Relaxed crystal structures

Rb6MgBr8 (Fm-3m), relaxed in r2SCAN:
{"group": "Fm-3m", "cell": {"a": 13.6}, "sites": [["Rb", "24d", 0, 0.25, 0.25], ["Mg", "4a", 0, 0, 0], ["Br", "8c", 0.25, 0.25, 0.25], ["Br", "24e", 0.202, 0, 0]]}

Ba6ZrS8 (Fm-3m), relaxed in r2SCAN:
{"group": "Fm-3m", "cell": {"a": 12.582}, "sites": [["Ba", "24d", 0, 0.25, 0.25], ["Zr", "4a", 0, 0, 0], ["S", "8c", 0.25, 0.25, 0.25], ["S", "24e", 0.2096, 0, 0]]}

ZrO2 (Fm-3m), relaxed in r2SCAN:
{"group": "Fm-3m", "cell": {"a": 5.089}, "sites": [["Zr", "4a", 0, 0, 0], ["O", "8c", 0.25, 0.25, 0.25]]}
